Relaxed structures from a DFT study of Mo on an inner site of N in free-standing monolayer MoSi2N4

They can include metastable forms and reference structures, such as a clean host or a free molecule. Learned potentials proposed many of the starting structures, and made any amorphous part.

A slab (Mo37N143Si72, charge -1), relaxed in HSE06:
252
Lattice="17.2989 0 0 -8.6494 14.9813 0 0 0 23" pbc="T T F"
N 1.449 0.831 7.442
N 0.002 3.337 7.442
N -1.44 5.842 7.443
N -5.752 13.311 7.444
N 4.332 0.833 7.462
N 7.216 0.835 7.475
N 10.098 0.837 7.489
N 12.972 0.831 7.47
N 15.856 0.832 7.453
N 2.885 3.331 7.465
N 5.769 3.33 7.472
N 8.652 3.331 7.479
N 11.535 3.329 7.482
N 14.415 3.332 7.465
N 1.445 5.833 7.462
N 4.327 5.828 7.472
N 7.209 5.827 7.476
N 10.092 5.826 7.478
N 12.975 5.826 7.478
N -2.879 8.33 7.466
N 0.007 8.333 7.465
N 2.889 8.328 7.475
N 5.769 8.325 7.479
N 8.649 8.324 7.478
N 11.534 8.324 7.476
N -4.317 10.82 7.466
N -1.432 10.826 7.469
N 1.451 10.827 7.477
N 4.332 10.824 7.488
N 7.209 10.822 7.482
N 10.091 10.821 7.478
N -2.871 13.318 7.466
N 0.01 13.322 7.477
N 2.889 13.32 7.487
N 5.764 13.316 7.47
N 8.651 13.315 7.465
Si 0.005 1.668 7.95
Si 2.884 1.663 7.971
Si 5.768 1.665 7.974
Si 8.654 1.667 7.984
Si 11.541 1.666 7.991
Si 14.419 1.664 7.968
Si -1.436 4.173 7.952
Si 1.441 4.163 7.971
Si 4.323 4.161 7.974
Si 7.208 4.161 7.979
Si 10.094 4.161 7.983
Si 12.979 4.16 7.982
Si -2.878 6.664 7.967
Si 0.003 6.665 7.963
Si 2.884 6.66 7.974
Si 5.766 6.659 7.979
Si 8.649 6.658 7.98
Si 11.534 6.658 7.98
Si -4.32 9.158 7.973
Si -1.436 9.161 7.971
Si 1.447 9.161 7.976
Si 4.329 9.158 7.984
Si 7.209 9.158 7.983
Si 10.092 9.157 7.98
Si -5.759 11.654 7.967
Si -2.876 11.655 7.971
Si 0.008 11.657 7.978
Si 2.89 11.657 7.987
Si 5.772 11.659 7.99
Si 8.651 11.657 7.982
Si -7.196 14.149 7.951
Si -4.318 14.149 7.964
Si -1.434 14.152 7.976
Si 1.449 14.153 7.987
Si 4.331 14.153 7.989
Si 7.209 14.152 7.968
N 14.403 1.648 9.694
N 0.007 1.669 9.67
N 2.884 1.652 9.696
N 5.77 1.664 9.705
N 8.657 1.666 9.716
N 11.554 1.671 9.727
N -1.435 4.213 9.671
N 1.432 4.169 9.696
N 4.323 4.161 9.705
N 7.208 4.16 9.711
N 10.094 4.158 9.716
N 12.975 4.152 9.716
N -2.885 6.67 9.699
N 0.002 6.673 9.695
N 2.884 6.662 9.705
N 5.765 6.659 9.711
N 8.647 6.657 9.712
N 11.53 6.655 9.711
N -4.323 9.157 9.704
N -1.438 9.163 9.702
N 1.447 9.164 9.708
N 4.329 9.161 9.716
N 7.207 9.16 9.715
N 10.087 9.155 9.711
N -5.757 11.645 9.699
N -2.875 11.652 9.703
N 0.008 11.657 9.71
N 2.893 11.659 9.719
N 5.782 11.667 9.727
N 8.642 11.658 9.716
N -7.161 14.129 9.671
N -4.311 14.144 9.695
N -1.432 14.15 9.708
N 7.187 14.146 9.694
N 1.452 14.154 9.719
N 4.337 14.156 9.725
Mo 8.655 0.001 10.945
Mo -1.441 2.517 10.857
Mo 1.426 2.488 10.94
Mo 4.32 2.493 10.931
Mo 7.207 2.495 10.942
Mo 10.099 2.497 10.95
Mo -2.885 5.008 10.928
Mo 0 5.006 10.921
Mo 2.877 4.992 10.931
Mo 5.761 4.991 10.94
Mo 8.648 4.992 10.944
Mo 11.535 4.991 10.946
Mo -4.325 7.494 10.936
Mo -1.44 7.498 10.931
Mo 1.442 7.496 10.934
Mo 4.323 7.491 10.942
Mo 7.205 7.491 10.943
Mo 10.089 7.489 10.941
Mo -5.763 9.986 10.936
Mo -2.88 9.99 10.936
Mo 0.004 9.992 10.939
Mo 2.887 9.992 10.945
Mo 5.77 9.995 10.949
Mo 8.648 9.992 10.946
Mo -7.196 12.476 10.928
Mo -4.318 12.482 10.931
Mo -1.436 12.486 10.939
Mo 1.448 12.489 10.947
Mo -8.632 14.972 10.857
Mo -5.756 14.975 10.921
Mo -2.879 14.979 10.934
Mo 11.545 0.006 10.955
Mo 14.443 0.016 10.954
Mo 13.003 2.499 10.968
Mo 4.336 12.493 10.954
Mo 7.224 12.508 10.968
N -1.442 4.17 12.132
N -7.201 14.144 12.133
N 2.867 1.648 12.153
N 5.761 1.661 12.167
N 8.65 1.665 12.175
N 11.544 1.668 12.184
N 1.419 4.156 12.153
N 4.315 4.156 12.166
N 7.203 4.159 12.173
N 10.09 4.161 12.177
N 12.985 4.168 12.18
N -2.885 6.666 12.163
N 0 6.663 12.159
N 2.877 6.656 12.167
N 5.761 6.655 12.172
N 8.646 6.657 12.173
N 11.531 6.66 12.169
N -4.323 9.156 12.168
N -1.44 9.158 12.167
N 1.442 9.157 12.171
N 4.325 9.156 12.175
N 7.207 9.155 12.177
N 10.091 9.154 12.169
N -5.761 11.647 12.163
N -2.88 11.652 12.167
N 0.003 11.654 12.173
N 2.887 11.655 12.179
N 5.774 11.661 12.184
N 8.66 11.658 12.18
N -4.321 14.147 12.159
N -1.44 14.149 12.171
N 1.446 14.152 12.179
N 4.341 14.159 12.184
N 14.586 1.65 12.257
N 7.281 14.303 12.257
Mo -0.448 1.406 12.967
Si 2.822 1.657 13.872
Si 5.739 1.658 13.9
Si 8.636 1.662 13.908
Si 11.525 1.667 13.915
Si -1.444 4.102 13.866
Si 1.405 4.113 13.872
Si 4.302 4.148 13.898
Si 7.193 4.155 13.905
Si 10.081 4.161 13.909
Si 12.966 4.167 13.916
Si -2.88 6.647 13.896
Si -0.01 6.633 13.893
Si 2.864 6.638 13.9
Si 5.753 6.648 13.905
Si 8.642 6.654 13.906
Si 11.529 6.659 13.902
Si -1.444 9.148 13.9
Si 1.434 9.144 13.904
Si 4.316 9.145 13.908
Si 7.202 9.147 13.909
Si -4.326 9.155 13.901
Si 10.09 9.151 13.902
Si -0.005 11.649 13.905
Si 2.879 11.648 13.911
Si 5.764 11.644 13.914
Si 8.65 11.642 13.916
Si -5.775 11.66 13.896
Si -2.89 11.654 13.9
Si -1.455 14.148 13.904
Si 1.436 14.148 13.911
Si -7.26 14.176 13.866
Si -4.351 14.153 13.893
Si 4.327 14.151 13.917
Si 14.431 1.672 14.035
Si 7.222 14.158 14.034
N 4.29 0.835 14.392
N 7.191 0.832 14.405
N 10.08 0.833 14.411
N 12.957 0.833 14.425
N 1.359 0.853 14.373
N -0.023 3.248 14.373
N 2.859 3.315 14.392
N 5.75 3.324 14.403
N 8.638 3.328 14.409
N 11.521 3.332 14.414
N -1.449 5.794 14.377
N 1.427 5.795 14.392
N 4.312 5.814 14.403
N 7.199 5.821 14.407
N 10.085 5.826 14.407
N 12.966 5.833 14.405
N -2.885 8.317 14.401
N -0.007 8.307 14.4
N 2.874 8.309 14.405
N 5.759 8.314 14.409
N 8.647 8.318 14.407
N 11.531 8.322 14.403
N -4.331 10.821 14.401
N -1.447 10.817 14.403
N 1.436 10.813 14.408
N 4.319 10.811 14.411
N 7.205 10.809 14.413
N 10.093 10.809 14.405
N -5.797 13.326 14.377
N -2.9 13.319 14.4
N -0.009 13.316 14.408
N 2.88 13.315 14.411
N 5.759 13.302 14.424
N 14.39 3.351 14.454
N 8.656 13.284 14.454
N 15.785 0.79 14.74
Si 0.088 1.715 15.558

A slab (Mo37N143Si72, charge -2, net moment 3 μB), relaxed in r2SCAN+rVV10:
252
Lattice="17.3378 0 0 -8.6689 15.015 0 0 0 23" pbc="T T F"
N 1.448 0.832 7.44
N 4.342 0.83 7.434
N 7.226 0.833 7.446
N 10.111 0.833 7.446
N 12.996 0.83 7.434
N 15.889 0.832 7.44
N 0 3.341 7.44
N 5.779 3.336 7.449
N 8.668 3.337 7.449
N 11.558 3.336 7.449
N -1.445 5.848 7.434
N 1.445 5.848 7.434
N 4.334 5.84 7.449
N 7.223 5.839 7.449
N 10.114 5.839 7.449
N 13.004 5.84 7.45
N -2.89 8.344 7.446
N 0 8.347 7.445
N 2.889 8.344 7.446
N 5.779 8.342 7.449
N 8.669 8.342 7.449
N 11.558 8.342 7.449
N -4.332 10.843 7.446
N -1.444 10.845 7.445
N 1.443 10.845 7.445
N 4.332 10.843 7.446
N 7.223 10.845 7.45
N 10.114 10.845 7.449
N -5.772 13.343 7.434
N -2.885 13.344 7.444
N 0 13.346 7.445
N 2.885 13.344 7.444
N 5.772 13.342 7.434
N 2.889 3.337 7.45
N 14.448 3.337 7.451
N 8.669 13.347 7.451
Si 0 1.669 7.965
Si 2.891 1.663 7.959
Si 5.777 1.665 7.955
Si 8.669 1.667 7.956
Si 11.56 1.665 7.954
Si 14.447 1.663 7.959
Si -1.441 4.175 7.96
Si 1.441 4.175 7.96
Si 4.329 4.168 7.961
Si 7.222 4.169 7.957
Si 10.115 4.169 7.957
Si 13.008 4.168 7.961
Si -2.886 6.674 7.955
Si 0 6.675 7.953
Si 2.885 6.674 7.955
Si 5.777 6.673 7.957
Si 8.669 6.674 7.957
Si 11.561 6.673 7.958
Si -4.333 9.177 7.956
Si -1.444 9.177 7.955
Si 1.444 9.177 7.955
Si 4.333 9.177 7.956
Si 7.223 9.178 7.958
Si 10.114 9.178 7.958
Si -5.778 11.682 7.955
Si -2.889 11.679 7.955
Si 0 11.678 7.954
Si 2.888 11.679 7.955
Si 5.777 11.682 7.955
Si 8.669 11.684 7.961
Si -7.219 14.183 7.96
Si -4.334 14.18 7.953
Si -1.445 14.18 7.955
Si 1.444 14.18 7.954
Si 4.333 14.18 7.953
Si 7.218 14.183 7.959
N 2.921 1.638 9.676
N 14.415 1.638 9.676
N 0 1.668 9.679
N 5.785 1.665 9.684
N 8.669 1.667 9.685
N 11.552 1.665 9.684
N -1.435 4.214 9.676
N 1.435 4.214 9.676
N 4.334 4.171 9.689
N 7.224 4.171 9.687
N 10.113 4.171 9.687
N 13.003 4.171 9.689
N -2.89 6.68 9.685
N 0 6.686 9.683
N 2.889 6.68 9.684
N 5.779 6.674 9.687
N 8.669 6.674 9.686
N 11.558 6.674 9.687
N -4.333 9.177 9.686
N -1.444 9.181 9.685
N 1.444 9.181 9.685
N 4.333 9.177 9.686
N 7.223 9.176 9.687
N 10.114 9.176 9.687
N -5.773 11.675 9.684
N -2.886 11.677 9.685
N 0 11.678 9.684
N 2.885 11.677 9.685
N 5.773 11.675 9.684
N 8.669 11.679 9.689
N -7.182 14.169 9.676
N -4.324 14.175 9.683
N -1.441 14.178 9.685
N 1.441 14.178 9.684
N 4.323 14.174 9.683
N 7.181 14.168 9.676
Mo 1.463 2.513 10.895
Mo 4.339 2.496 10.931
Mo 7.225 2.501 10.931
Mo 10.112 2.501 10.931
Mo 12.998 2.496 10.931
Mo 15.874 2.513 10.894
Mo -2.887 5.013 10.932
Mo 0 5.017 10.932
Mo 2.886 5.013 10.932
Mo 5.777 5.004 10.932
Mo 8.669 5.005 10.931
Mo 11.56 5.004 10.932
Mo -4.334 7.51 10.931
Mo -1.445 7.514 10.931
Mo 1.444 7.514 10.931
Mo 4.333 7.51 10.931
Mo 7.223 7.508 10.931
Mo 10.114 7.508 10.931
Mo -5.777 10.01 10.931
Mo -2.888 10.011 10.932
Mo 0 10.013 10.932
Mo 2.888 10.011 10.932
Mo 5.777 10.01 10.931
Mo 8.669 10.012 10.932
Mo -7.216 12.512 10.931
Mo -4.329 12.51 10.931
Mo -1.443 12.512 10.932
Mo 1.442 12.511 10.932
Mo 4.328 12.51 10.931
Mo 7.216 12.512 10.931
Mo -5.769 15.009 10.932
Mo -2.885 15.012 10.931
Mo 0 15.013 10.931
Mo 2.884 15.012 10.931
Mo 5.768 15.009 10.932
Mo 8.668 14.994 10.895
N 2.886 1.658 12.185
N 5.786 1.665 12.177
N 8.669 1.667 12.176
N 11.551 1.665 12.176
N 14.451 1.658 12.185
N -1.434 4.172 12.185
N 1.433 4.173 12.186
N 4.333 4.17 12.176
N 7.224 4.171 12.175
N 10.113 4.17 12.175
N 13.004 4.17 12.176
N -2.89 6.681 12.177
N 0 6.684 12.178
N 2.89 6.681 12.177
N 5.779 6.674 12.175
N 8.669 6.674 12.175
N 11.558 6.674 12.175
N -4.333 9.177 12.176
N -1.445 9.18 12.178
N 1.444 9.18 12.178
N 4.333 9.177 12.176
N 7.223 9.176 12.175
N 10.114 9.176 12.175
N -5.773 11.675 12.177
N -2.886 11.677 12.178
N 0 11.679 12.179
N 2.885 11.677 12.178
N 5.773 11.675 12.177
N 8.669 11.68 12.176
N -7.218 14.19 12.185
N -4.326 14.176 12.178
N -1.442 14.179 12.178
N 1.441 14.178 12.178
N 4.325 14.176 12.178
N 7.216 14.19 12.185
Mo -0.002 1.668 12.919
Si 2.868 1.668 13.917
Si 5.775 1.666 13.906
Si 8.669 1.667 13.907
Si 11.561 1.666 13.906
Si 14.469 1.668 13.919
Si -1.434 4.151 13.918
Si 1.434 4.152 13.918
Si 4.329 4.168 13.906
Si 7.222 4.169 13.905
Si 10.115 4.169 13.905
Si 13.008 4.168 13.906
Si -2.886 6.671 13.906
Si 0 6.666 13.909
Si 2.885 6.671 13.906
Si 5.776 6.673 13.905
Si 8.669 6.674 13.906
Si 11.561 6.673 13.905
Si -4.333 9.177 13.907
Si -1.444 9.175 13.91
Si 1.444 9.175 13.91
Si 4.333 9.177 13.907
Si 7.223 9.179 13.905
Si 10.114 9.179 13.905
Si -5.779 11.683 13.906
Si -2.89 11.68 13.91
Si 0 11.678 13.91
Si 2.89 11.68 13.91
Si 5.778 11.683 13.906
Si 8.669 11.686 13.906
Si -7.235 14.201 13.918
Si -4.341 14.185 13.909
Si -1.447 14.181 13.909
Si 1.446 14.181 13.909
Si 4.34 14.184 13.909
Si 7.234 14.201 13.919
N 4.339 0.836 14.414
N 7.226 0.834 14.415
N 10.111 0.834 14.415
N 12.997 0.836 14.414
N 2.893 3.339 14.43
N 5.78 3.337 14.412
N 8.668 3.337 14.412
N 11.557 3.337 14.412
N 14.444 3.338 14.43
N -1.449 5.842 14.414
N 1.448 5.843 14.414
N 4.335 5.84 14.412
N 7.224 5.839 14.412
N 10.113 5.839 14.412
N 13.002 5.84 14.412
N -2.891 8.343 14.415
N 0 8.343 14.417
N 2.89 8.344 14.415
N 5.779 8.342 14.412
N 8.668 8.342 14.412
N 11.558 8.342 14.412
N -4.334 10.843 14.415
N -1.445 10.845 14.417
N 1.444 10.845 14.417
N 4.333 10.843 14.415
N 7.223 10.844 14.412
N 10.114 10.844 14.412
N -5.779 13.342 14.414
N -2.889 13.346 14.416
N 0 13.346 14.417
N 2.888 13.346 14.416
N 5.777 13.342 14.414
N 8.668 13.344 14.429
N 1.46 0.827 14.516
N 15.877 0.826 14.519
N 0 3.353 14.519
Si 0 1.673 15.566

A slab (Mo37N143Si72, charge -2, net moment 1 μB), relaxed in r2SCAN+rVV10:
252
Lattice="17.3378 0 0 -8.6689 15.015 0 0 0 23" pbc="T T F"
N 1.449 0.832 7.431
N 4.338 0.834 7.441
N 7.227 0.835 7.448
N 12.999 0.831 7.438
N 15.892 0.833 7.435
N 0 3.341 7.431
N 2.888 3.336 7.448
N 5.778 3.337 7.448
N 14.447 3.338 7.442
N 1.445 5.842 7.441
N 4.333 5.839 7.448
N 7.223 5.838 7.449
N 10.113 5.838 7.449
N 13.003 5.839 7.449
N -1.445 5.852 7.423
N -2.888 8.347 7.44
N 0.003 8.348 7.441
N 2.891 8.343 7.448
N 5.779 8.341 7.45
N 8.668 8.341 7.448
N 11.559 8.341 7.447
N -4.329 10.843 7.44
N -1.44 10.848 7.442
N 1.448 10.847 7.447
N 7.223 10.844 7.449
N 10.114 10.843 7.446
N -5.768 13.341 7.422
N -2.882 13.347 7.441
N 0.005 13.349 7.448
N 5.773 13.343 7.435
N 8.67 13.344 7.439
N 10.116 0.836 7.455
N 8.669 3.337 7.451
N 11.559 3.336 7.451
N 4.335 10.844 7.453
N 2.89 13.347 7.453
Si -1.441 4.178 7.943
Si -2.886 6.676 7.949
Si 0 6.676 7.948
Si -5.775 11.68 7.948
Si -7.216 14.18 7.942
Si -4.332 14.18 7.948
Si 0.002 1.669 7.953
Si 2.886 1.665 7.963
Si 5.777 1.667 7.956
Si 8.67 1.669 7.961
Si 11.565 1.668 7.963
Si 14.449 1.666 7.954
Si 1.44 4.17 7.964
Si 4.329 4.168 7.959
Si 7.221 4.169 7.958
Si 10.115 4.169 7.959
Si 13.008 4.168 7.961
Si 2.887 6.672 7.956
Si 5.776 6.672 7.958
Si 8.668 6.673 7.956
Si 11.56 6.672 7.957
Si -4.332 9.177 7.952
Si -1.442 9.179 7.951
Si 1.446 9.178 7.955
Si 4.334 9.177 7.959
Si 7.223 9.178 7.958
Si 10.114 9.177 7.956
Si -2.886 11.68 7.951
Si 0.004 11.681 7.955
Si 2.892 11.681 7.96
Si 5.78 11.683 7.96
Si 8.669 11.682 7.958
Si -1.442 14.182 7.956
Si 1.449 14.183 7.962
Si 4.338 14.183 7.961
Si 7.222 14.181 7.95
N 14.429 1.647 9.672
N 0.006 1.671 9.67
N 2.891 1.653 9.684
N 5.781 1.666 9.684
N 8.672 1.668 9.689
N 11.569 1.671 9.694
N -1.44 4.223 9.659
N 1.432 4.18 9.684
N 4.33 4.168 9.687
N 7.222 4.169 9.687
N 10.115 4.168 9.688
N 13.004 4.165 9.69
N -2.892 6.685 9.677
N 0.001 6.687 9.677
N 2.888 6.676 9.684
N 5.776 6.672 9.686
N 8.666 6.671 9.685
N 11.557 6.671 9.685
N -4.332 9.177 9.681
N -1.443 9.183 9.68
N 1.446 9.182 9.684
N 4.334 9.178 9.688
N 7.222 9.176 9.687
N 10.112 9.174 9.684
N -5.771 11.671 9.676
N -2.883 11.678 9.68
N 0.004 11.681 9.685
N 2.891 11.681 9.69
N 5.783 11.683 9.69
N 8.665 11.679 9.686
N -7.177 14.159 9.658
N -4.323 14.175 9.676
N -1.439 14.18 9.685
N 1.449 14.182 9.691
N 4.338 14.183 9.693
N 7.193 14.169 9.668
Mo 8.672 0 10.934
Mo 11.565 0.002 10.937
Mo 14.464 0.006 10.938
Mo -1.448 2.525 10.867
Mo 4.329 2.496 10.928
Mo 7.223 2.5 10.932
Mo 10.118 2.501 10.935
Mo 13.021 2.497 10.947
Mo -2.891 5.019 10.922
Mo -0.003 5.019 10.922
Mo 2.881 5.004 10.929
Mo 5.773 5.002 10.931
Mo 8.667 5.003 10.931
Mo 11.56 5.002 10.932
Mo -4.335 7.511 10.926
Mo -1.445 7.515 10.925
Mo 1.443 7.513 10.927
Mo 4.331 7.508 10.931
Mo 7.221 7.506 10.93
Mo 10.112 7.506 10.928
Mo -5.777 10.008 10.926
Mo -2.888 10.012 10.927
Mo 0.001 10.014 10.929
Mo 2.89 10.013 10.933
Mo 5.779 10.013 10.933
Mo 8.667 10.011 10.93
Mo -7.215 12.504 10.92
Mo -4.329 12.51 10.924
Mo -1.441 12.513 10.93
Mo 1.447 12.514 10.934
Mo 4.338 12.516 10.936
Mo 7.224 12.524 10.941
Mo -8.657 14.995 10.864
Mo -5.772 15.006 10.922
Mo -2.886 15.012 10.927
Mo 1.43 2.496 10.95
N -1.446 4.185 12.15
N -7.217 14.173 12.148
N 2.878 1.649 12.173
N 5.778 1.664 12.175
N 8.669 1.667 12.177
N 11.564 1.667 12.182
N 14.56 1.653 12.231
N 1.421 4.173 12.175
N 4.327 4.167 12.173
N 7.22 4.169 12.175
N 10.112 4.17 12.176
N 13.009 4.173 12.181
N -2.892 6.682 12.169
N -0.001 6.683 12.169
N 2.884 6.675 12.174
N 5.775 6.671 12.174
N 8.666 6.672 12.173
N 11.556 6.675 12.171
N -4.334 9.177 12.172
N -1.445 9.18 12.173
N 1.444 9.179 12.176
N 4.333 9.177 12.177
N 7.222 9.174 12.175
N 10.113 9.174 12.17
N -5.774 11.673 12.168
N -2.887 11.678 12.173
N 0.001 11.68 12.177
N 2.89 11.68 12.179
N 5.779 11.682 12.18
N 8.671 11.681 12.178
N -4.328 14.177 12.169
N -1.443 14.179 12.176
N 1.446 14.181 12.179
N 4.342 14.185 12.18
N 7.262 14.266 12.222
Mo -0.383 1.459 13.004
Si 2.843 1.666 13.894
Si 5.761 1.663 13.906
Si 8.665 1.666 13.909
Si 11.567 1.669 13.912
Si -1.44 4.098 13.881
Si 1.418 4.134 13.896
Si 4.319 4.163 13.903
Si 7.215 4.167 13.906
Si 10.109 4.169 13.907
Si 12.999 4.176 13.916
Si -2.882 6.661 13.902
Si -0.009 6.651 13.903
Si 2.875 6.662 13.906
Si 5.77 6.669 13.905
Si 8.664 6.672 13.904
Si 11.558 6.676 13.902
Si -4.334 9.177 13.904
Si -1.446 9.171 13.906
Si 1.44 9.17 13.908
Si 4.33 9.175 13.908
Si 7.22 9.174 13.906
Si 10.114 9.176 13.901
Si -5.788 11.693 13.901
Si -2.896 11.682 13.905
Si -0.002 11.678 13.908
Si 2.892 11.682 13.911
Si 5.783 11.687 13.91
Si 8.67 11.674 13.913
Si -7.286 14.223 13.878
Si -4.36 14.186 13.903
Si -1.453 14.181 13.908
Si 1.449 14.182 13.911
Si 4.354 14.192 13.914
Si 14.503 1.69 14.01
Si 7.271 14.222 14
N 4.317 0.838 14.407
N 7.217 0.834 14.412
N 10.111 0.836 14.415
N 13.005 0.844 14.417
N 1.4 0.858 14.432
N -0.003 3.293 14.44
N 2.88 3.332 14.408
N 5.771 3.335 14.41
N 8.662 3.337 14.412
N 11.549 3.34 14.414
N -1.45 5.812 14.389
N 1.439 5.825 14.408
N 4.328 5.835 14.409
N 7.219 5.837 14.41
N 10.11 5.84 14.409
N 12.996 5.849 14.409
N -2.891 8.338 14.408
N -0.004 8.333 14.409
N 2.886 8.337 14.412
N 5.775 8.337 14.411
N 8.667 8.339 14.408
N 11.557 8.342 14.407
N -4.339 10.847 14.408
N -1.448 10.844 14.411
N 1.444 10.843 14.413
N 4.334 10.842 14.414
N 7.221 10.836 14.412
N 10.117 10.835 14.407
N -2.901 13.349 14.409
N -0.002 13.348 14.413
N 5.789 13.345 14.414
N -5.807 13.359 14.388
N 2.895 13.35 14.413
N 14.421 3.367 14.465
N 8.681 13.31 14.46
N 15.82 0.793 14.768
Si 0.087 1.719 15.578
